Relaxed structures: Ia-3 Y2O3(110) on R-3m CaCN2(01-12)

1 cell of Y2O3(110) on 4 of CaCN2(01-12), with [1-1-1] along [4-1-3-1]; the film is strained by +1.6% and −2.0% in the plane and +0.1% along its normal. The learned potential PET-MAD placed the film on the substrate, for up to three pairs of terminations. DFT then relaxed up to 6 Å on each side of the interface, with the rest of the substrate held and the rest of the film rigid, and the same atoms of each slab alone.

The strained slab of Ia-3 Y2O3(110) alone (60 O and 40 Y atoms), relaxed in r2SCAN+rVV10:
100
Lattice="7.3338 5.3789 0 -7.3338 5.3789 0 0 0 30.24" pbc="T T F"
O -3.885 3.549 6.511
O -0.03 9.609 6.549
Y 2.106 2.648 6.586
O -3.452 6.762 6.609
O 0.163 3.648 6.725
Y -1.876 2.929 6.802
Y -1.846 8.325 6.803
O 3.513 4.152 6.913
O -0.347 6.809 6.947
Y 1.5 8.06 6.981
Y -3.902 5.278 8.145
O 5.53 6.666 8.155
O 1.634 1.424 8.29
Y 0.032 5.272 8.4
O 1.991 6.379 8.445
Y -0.033 10.654 8.502
O -1.996 4.164 8.563
Y 3.854 5.263 8.792
O -1.686 9.155 8.833
O 1.717 9.26 8.829
Y -1.609 2.581 10.171
O -3.595 6.284 10.194
O -0.254 6.717 10.207
O 0.303 3.849 10.29
Y 1.819 2.206 10.41
Y 1.8 7.603 10.394
O 3.318 3.852 10.492
O -0.13 0.953 10.564
O 3.89 6.754 10.575
Y -2.082 7.916 10.644
O 1.883 9.23 11.932
O -2.025 3.73 12.012
Y -0.246 5.235 12.004
O 5.645 4.162 12.18
Y -3.683 5.247 12.258
Y 3.652 5.249 12.258
O 1.655 6.334 12.338
Y -7.12 5.259 12.511
O -5.342 6.765 12.502
O -1.918 6.644 12.582
Y 2.041 7.935 13.881
O 3.416 3.766 13.956
O 0.079 4.188 13.969
O 3.968 6.651 14.038
Y -1.851 2.914 14.13
Y -1.853 8.271 14.132
O -0.337 1.269 14.224
O -3.782 4.186 14.294
O 0.215 9.139 14.306
Y 1.591 2.558 14.381
O -1.785 6.642 15.679
Y 3.424 5.265 15.75
O 1.644 6.765 15.761
O -5.355 6.331 15.922
Y -0.014 5.248 16.004
Y -0.017 10.624 16.005
O 5.32 4.162 16.088
O -1.674 3.731 16.247
O 1.755 3.853 16.328
Y -3.453 5.231 16.257
Y -1.622 7.935 17.627
O -0.248 1.354 17.702
O 3.75 6.311 17.714
O 0.305 9.225 17.786
Y 1.821 2.223 17.876
Y 1.819 7.582 17.879
O -3.999 3.848 17.971
O -0.112 6.306 18.04
Y -2.074 2.562 18.127
O -3.447 6.73 18.051
O 1.865 3.856 19.406
Y 7.081 5.227 19.496
O -2.027 9.105 19.495
O -1.683 4.155 19.686
Y -3.681 5.231 19.742
Y 3.653 5.254 19.726
O -5.682 6.317 19.813
Y 0.227 5.257 19.971
O 1.991 6.768 20.015
O 5.417 6.657 20.089
Y 2.036 2.501 21.382
O 0.084 9.506 21.434
O -3.918 3.752 21.483
O -3.369 6.636 21.482
Y -1.854 8.257 21.627
Y -1.857 2.897 21.729
O 3.55 4.179 21.731
O 0.227 3.773 21.813
O -0.305 6.619 21.757
Y 1.636 7.881 22.041
O 1.61 1.308 23.147
O 5.499 6.576 23.119
Y -3.988 5.212 23.181
Y -0.016 5.223 23.345
Y 0.003 10.557 23.356
O 1.973 6.145 23.509
O -1.986 4.458 23.553
Y 3.966 5.217 23.553
O -1.761 9.132 23.669
O 1.718 9.29 23.739

The interface (28 C, 28 Ca, 56 N, 60 O and 40 Y atoms), relaxed in r2SCAN+rVV10:
212
Lattice="7.3338 5.3789 0 -7.3338 5.3789 0 0 0 50.4" pbc="T T F"
N -1.832 1.681 6.563
N 1.835 1.681 6.563
N -1.832 7.06 6.563
N 1.835 7.06 6.563
C -5.498 5.9 6.928
C -1.831 5.9 6.928
C 1.836 5.9 6.928
C 5.503 5.9 6.928
Ca -3.664 3.148 7.005
Ca 0.003 3.148 7.005
Ca 3.67 3.148 7.005
Ca 0.003 8.527 7.005
N -5.497 4.724 7.318
N -1.83 4.724 7.318
N 1.837 4.724 7.318
N 5.503 4.724 7.318
N -3.667 2.965 9.405
N 0 2.965 9.405
N 3.667 2.966 9.405
N 0 8.344 9.405
Ca -5.499 4.524 9.825
Ca -1.832 4.524 9.825
Ca 1.835 4.524 9.825
Ca 5.502 4.524 9.825
C 0 1.831 9.866
C -3.667 7.209 9.866
C 0 7.209 9.866
C 3.667 7.209 9.866
N 0.001 0.696 10.327
N -3.666 6.075 10.327
N 0.001 6.075 10.327
N 3.667 6.075 10.327
N -5.5 4.2 12.285
N -1.833 4.2 12.285
N 1.833 4.2 12.285
N 5.5 4.2 12.285
Ca 0 0.379 12.77
C -1.833 3.069 12.77
C 1.833 3.069 12.77
Ca -3.667 5.758 12.77
Ca 0 5.758 12.77
Ca 3.667 5.758 12.77
C -1.834 8.448 12.77
C 1.833 8.448 12.77
N -1.833 1.938 13.254
N 1.833 1.938 13.254
N -1.834 7.317 13.254
N 1.833 7.317 13.254
N 0 0.071 15.205
N -3.667 5.449 15.205
N 0 5.449 15.205
N 3.667 5.449 15.205
Ca -1.834 1.629 15.689
Ca 1.833 1.629 15.689
C -3.667 4.319 15.689
C 0 4.319 15.689
C 3.667 4.319 15.689
Ca -1.834 7.008 15.689
Ca 1.833 7.008 15.689
C 0 9.697 15.689
N -3.667 3.188 16.173
N 0 3.188 16.173
N 3.667 3.188 16.173
N 0 8.567 16.173
N -5.5 6.699 18.124
N -1.833 6.699 18.124
N 1.833 6.699 18.124
N 5.5 6.699 18.124
Ca -3.667 2.879 18.608
Ca 0 2.879 18.608
Ca 3.667 2.879 18.608
C -5.5 5.568 18.608
C -1.834 5.568 18.608
C 1.833 5.569 18.608
C 5.5 5.569 18.608
Ca 0 8.258 18.608
N -5.5 4.438 19.092
N -1.834 4.438 19.092
N 1.833 4.438 19.092
N 5.5 4.438 19.092
N -3.676 7.96 21.04
N -0.021 2.564 21.081
N 0.019 7.945 21.094
N 3.675 7.955 21.073
Ca -5.477 4.142 21.508
Ca -1.843 4.163 21.548
Ca 1.813 4.193 21.523
Ca 5.503 4.184 21.463
C -3.679 6.843 21.549
C 0.019 1.429 21.554
C -0.017 6.799 21.556
C 3.674 6.82 21.557
N 0.053 0.294 22.024
N -0.048 5.663 22.013
N 3.675 5.694 22.039
N -3.683 5.725 22.063
N -1.854 9.201 23.798
N 1.781 3.753 23.899
N -1.969 3.814 24.115
C -1.771 8.028 24.125
C 1.884 7.962 24.138
N 2.006 9.189 24.064
C -1.846 2.608 24.308
C 1.728 2.608 24.312
N 1.739 6.786 24.42
Ca -3.657 5.546 24.509
Ca 0.009 10.568 24.469
Ca 3.66 5.277 24.618
N -1.702 6.891 24.577
N -1.73 1.443 24.674
N 1.701 1.49 24.833
Ca -0.012 5.17 24.807
O 3.749 3.86 26.487
O -0.108 9.408 26.543
O 0.107 3.504 26.699
Y 1.564 7.875 26.66
Y -1.853 7.866 26.824
Y -1.824 2.459 26.917
O 3.502 6.839 26.888
Y 2.079 2.494 27.036
O -3.495 6.341 26.997
O 0.001 6.48 27.061
Y 3.866 5.179 28.343
O -2.093 3.967 28.472
O 1.927 8.946 28.531
Y -0.006 4.84 28.578
O 5.819 6.476 28.557
Y 0.006 10.206 28.648
O -5.826 6.482 28.745
O 2.055 3.974 28.807
O -1.918 8.941 28.816
Y -3.899 5.217 28.876
O 0.061 6.475 30.174
Y -2.083 2.486 30.3
O 3.49 6.347 30.277
O -3.51 6.792 30.436
Y 1.819 2.499 30.519
Y 1.829 7.867 30.539
O -0.176 3.583 30.593
Y -1.604 7.884 30.773
O 0.17 9.385 30.775
O -3.731 3.887 30.858
Y 0.217 5.181 32.141
O -1.745 1.426 32.228
O -5.743 6.383 32.216
O 2.144 3.891 32.3
Y -3.674 5.514 32.389
Y 3.658 5.534 32.392
O 5.174 3.889 32.484
O -1.608 6.386 32.565
O 1.728 6.81 32.553
Y -0.235 10.554 32.64
O -3.611 3.886 33.938
Y 1.593 2.502 34.01
O -0.186 4.007 34.018
O 0.15 8.955 34.186
Y -1.844 2.49 34.264
O -3.84 6.782 34.345
Y -1.843 7.867 34.264
O 3.831 6.351 34.509
Y 2.053 7.857 34.517
O -0.079 1.093 34.589
Y -3.453 5.181 35.887
O 1.918 3.549 35.975
O 5.255 3.971 35.963
O -1.527 6.466 36.044
Y -0.012 4.823 36.136
Y -0.014 10.224 36.138
O 1.502 6.468 36.23
O -1.943 3.551 36.3
O -5.28 3.977 36.312
Y 3.43 5.18 36.387
O 0.054 1.095 37.685
O -3.85 6.351 37.768
Y -2.071 7.851 37.756
O 3.818 6.785 37.928
Y 1.825 2.489 38.01
Y 1.822 7.871 38.011
O -0.175 8.955 38.094
Y -1.614 2.506 38.263
O 3.594 3.884 38.334
O 0.165 4.007 38.254
Y 0.219 10.581 39.628
O 1.585 6.363 39.688
O -1.729 6.779 39.703
O -5.179 3.888 39.774
Y -3.677 5.531 39.861
Y 3.675 5.51 39.878
O -2.163 3.886 39.979
O 1.735 1.454 40.074
Y -0.247 5.155 40.098
O 5.724 6.401 40.06
O 3.75 3.858 41.445
O -0.173 9.345 41.44
Y 1.621 7.856 41.481
O 0.134 3.572 41.706
O 3.481 6.734 41.828
Y -1.829 7.844 41.775
Y -1.888 2.461 41.874
O -3.492 6.309 41.984
Y 2.036 2.457 42.133
O -0.054 6.453 42.111
Y 3.968 5.053 43.303
O 5.817 6.309 43.332
O 1.957 8.952 43.36
Y 0.012 4.814 43.472
Y -0.016 10.171 43.472
O -2.024 4.082 43.552
Y -3.971 5.081 43.693
O -5.739 6.354 43.669
O -1.832 8.886 43.721
O 2.016 4.186 43.767

The strained slab of Ia-3 Y2O3(110) alone (60 O and 40 Y atoms), relaxed in r2SCAN+rVV10:
100
Lattice="7.3338 5.3789 0 -7.3338 5.3789 0 0 0 30.24" pbc="T T F"
O 3.767 3.791 6.498
O -0.099 9.322 6.569
O 0.137 3.237 6.7
O 3.506 6.942 6.748
Y 1.518 7.865 6.694
Y -1.833 2.473 6.903
Y -1.856 7.9 6.89
Y 2.138 2.49 7.072
O -3.461 6.394 7.1
O -0.012 6.512 7.139
Y 3.846 5.199 8.206
O -2.085 3.924 8.426
Y 0 4.799 8.519
O 5.783 6.459 8.489
O 1.918 8.903 8.512
Y 0 10.199 8.617
O 2.066 3.95 8.759
O -5.819 6.443 8.761
O -1.938 8.955 8.807
Y -3.897 5.197 8.867
O 3.485 6.316 10.227
O 0.059 6.425 10.152
Y -2.084 2.444 10.273
O -3.506 6.765 10.425
Y 1.826 2.474 10.503
Y 1.825 7.825 10.517
O -0.173 3.548 10.553
Y -1.602 7.854 10.748
O 0.169 9.354 10.745
O -3.722 3.848 10.83
Y 0.218 5.147 12.113
O -1.744 1.392 12.2
O -5.742 6.35 12.188
O 2.145 3.857 12.272
Y -3.673 5.481 12.362
Y 3.659 5.5 12.364
O 5.175 3.856 12.457
O -1.607 6.352 12.537
O 1.728 6.776 12.526
Y -0.235 10.521 12.613
O -3.61 3.852 13.911
Y 1.594 2.468 13.983
O -0.185 3.974 13.991
Y -1.843 2.456 14.236
Y -1.842 7.833 14.236
O 0.151 8.921 14.158
O -3.839 6.749 14.317
O 3.832 6.317 14.481
Y 2.054 7.823 14.49
O -0.079 1.059 14.561
O 1.919 3.515 15.947
O 5.256 3.938 15.935
Y -3.453 5.147 15.859
O -1.526 6.432 16.016
Y -0.011 4.79 16.108
Y -0.013 10.191 16.11
O 1.503 6.434 16.202
O -1.942 3.517 16.273
O -5.279 3.943 16.284
Y 3.431 5.146 16.36
O 0.055 1.062 17.657
O -3.85 6.317 17.74
Y -2.07 7.818 17.729
O 3.819 6.751 17.901
Y 1.826 2.455 17.982
Y 1.823 7.838 17.983
O -0.174 8.921 18.066
Y -1.613 2.472 18.235
O 0.166 3.973 18.226
O 3.595 3.85 18.306
Y 0.22 10.547 19.6
O -5.178 3.854 19.747
O 1.586 6.329 19.661
O -1.728 6.745 19.675
Y -3.676 5.497 19.833
Y 3.676 5.477 19.851
O 1.736 1.42 20.046
O -2.162 3.852 19.951
O 5.725 6.367 20.033
Y -0.246 5.121 20.07
O 3.751 3.824 21.417
O -0.173 9.311 21.412
Y 1.622 7.822 21.454
O 0.135 3.538 21.678
Y -1.828 7.811 21.747
Y -1.887 2.427 21.846
O 3.482 6.701 21.8
O -3.491 6.275 21.956
Y 2.037 2.423 22.105
O -0.053 6.42 22.084
Y 3.968 5.019 23.276
O 5.818 6.275 23.304
O 1.958 8.918 23.332
Y 0.012 4.78 23.445
Y -0.015 10.137 23.445
O -2.023 4.049 23.524
O -5.739 6.321 23.641
O 2.017 4.152 23.74
Y -3.97 5.047 23.666
O -1.831 8.852 23.694
